Relaxed structures: Fm-3m Al(100) on P63/mmc CrSb(10-10)

6 cells of Al(100) on 2 of CrSb(10-10), with [011] along [0001]; the film is strained by −1.4% and −2.2% in the plane and +2.2% along its normal. The learned potential PET-MAD placed the film on the substrate, for up to three pairs of terminations. DFT then relaxed up to 6 Å on each side of the interface, with the rest of the substrate held and the rest of the film rigid, and the same atoms of each slab alone.

The interface (Al36Cr16Sb16), relaxed in r2SCAN+rVV10:
68
Lattice="0 5.5009 0 -8.3219 0 0 0 0 38.4" pbc="T T F"
Sb -4.161 1.375 6.554
Sb 0 1.375 6.554
Cr -6.241 0 7.755
Cr -2.08 0 7.755
Cr -6.241 2.751 7.755
Cr -2.08 2.751 7.755
Sb -4.161 4.126 8.956
Sb 0 4.126 8.956
Sb -6.241 1.375 10.157
Sb -2.08 1.375 10.157
Cr -4.161 0 11.358
Cr 0 0 11.358
Cr -4.161 2.751 11.358
Cr 0 2.751 11.358
Sb -6.241 4.126 12.559
Sb -2.08 4.126 12.559
Sb -4.161 1.375 13.761
Sb 0 1.375 13.761
Cr -6.242 2.761 14.935
Cr -6.242 5.476 14.933
Cr -2.08 0 14.98
Cr -2.082 2.738 14.984
Sb -8.321 4.132 16.207
Sb -4.163 4.132 16.207
Sb -6.242 1.337 17.253
Sb -2.082 1.351 17.396
Cr -8.264 2.692 18.573
Cr -4.222 2.691 18.574
Cr -4.15 0.036 18.71
Cr -0.013 0.039 18.712
Sb -2.082 3.925 19.755
Sb -6.243 4.136 19.886
Al -6.236 1.322 20.066
Al -0.442 1.83 21.264
Al -3.724 1.855 21.285
Al -0.512 4.746 21.95
Al -3.646 4.764 21.946
Al -6.256 2.645 22.229
Al -2.08 0.996 23.586
Al -7.638 0.955 23.911
Al -4.85 0.956 23.907
Al -2.084 3.663 23.918
Al -7.644 3.747 24.113
Al -4.843 3.745 24.1
Al -3.449 2.318 25.95
Al -6.243 2.326 26.031
Al -0.718 2.318 25.952
Al -6.242 5.113 26.007
Al -3.44 5.116 25.978
Al -0.727 5.117 25.981
Al -7.631 0.965 28.003
Al -4.857 0.965 28.003
Al -2.083 0.965 28.003
Al -7.631 3.716 28.003
Al -4.857 3.716 28.003
Al -2.083 3.716 28.003
Al -6.246 2.339 30.049
Al -3.472 2.339 30.049
Al -0.698 2.339 30.049
Al -6.246 5.09 30.049
Al -3.472 5.09 30.049
Al -0.698 5.09 30.049
Al -7.632 0.963 32.105
Al -4.858 0.963 32.105
Al -2.084 0.963 32.105
Al -7.632 3.713 32.105
Al -4.858 3.713 32.105
Al -2.084 3.713 32.105

The strained slab of Fm-3m Al(100) alone (Al36), relaxed in r2SCAN+rVV10:
36
Lattice="0 5.5009 0 -8.3219 0 0 0 0 24" pbc="T T F"
Al -6.264 2.369 6.946
Al -3.49 2.369 6.946
Al -0.717 2.369 6.946
Al -6.264 5.12 6.946
Al -3.49 5.12 6.946
Al -0.717 5.12 6.946
Al -7.651 0.994 8.991
Al -4.877 0.994 8.991
Al -2.103 0.994 8.991
Al -7.651 3.745 8.991
Al -4.877 3.745 8.991
Al -2.103 3.745 8.991
Al -6.264 2.369 10.991
Al -3.49 2.369 10.991
Al -0.717 2.369 10.991
Al -6.264 5.12 10.991
Al -3.49 5.12 10.991
Al -0.717 5.12 10.991
Al -7.651 0.994 13.02
Al -4.877 0.994 13.02
Al -2.103 0.994 13.02
Al -7.651 3.745 13.02
Al -4.877 3.745 13.02
Al -2.103 3.745 13.02
Al -6.266 2.368 15.066
Al -3.492 2.368 15.066
Al -0.718 2.368 15.066
Al -6.266 5.119 15.066
Al -3.492 5.119 15.066
Al -0.718 5.119 15.066
Al -7.652 0.992 17.122
Al -4.878 0.992 17.122
Al -2.104 0.992 17.122
Al -7.652 3.742 17.122
Al -4.878 3.742 17.122
Al -2.104 3.742 17.122
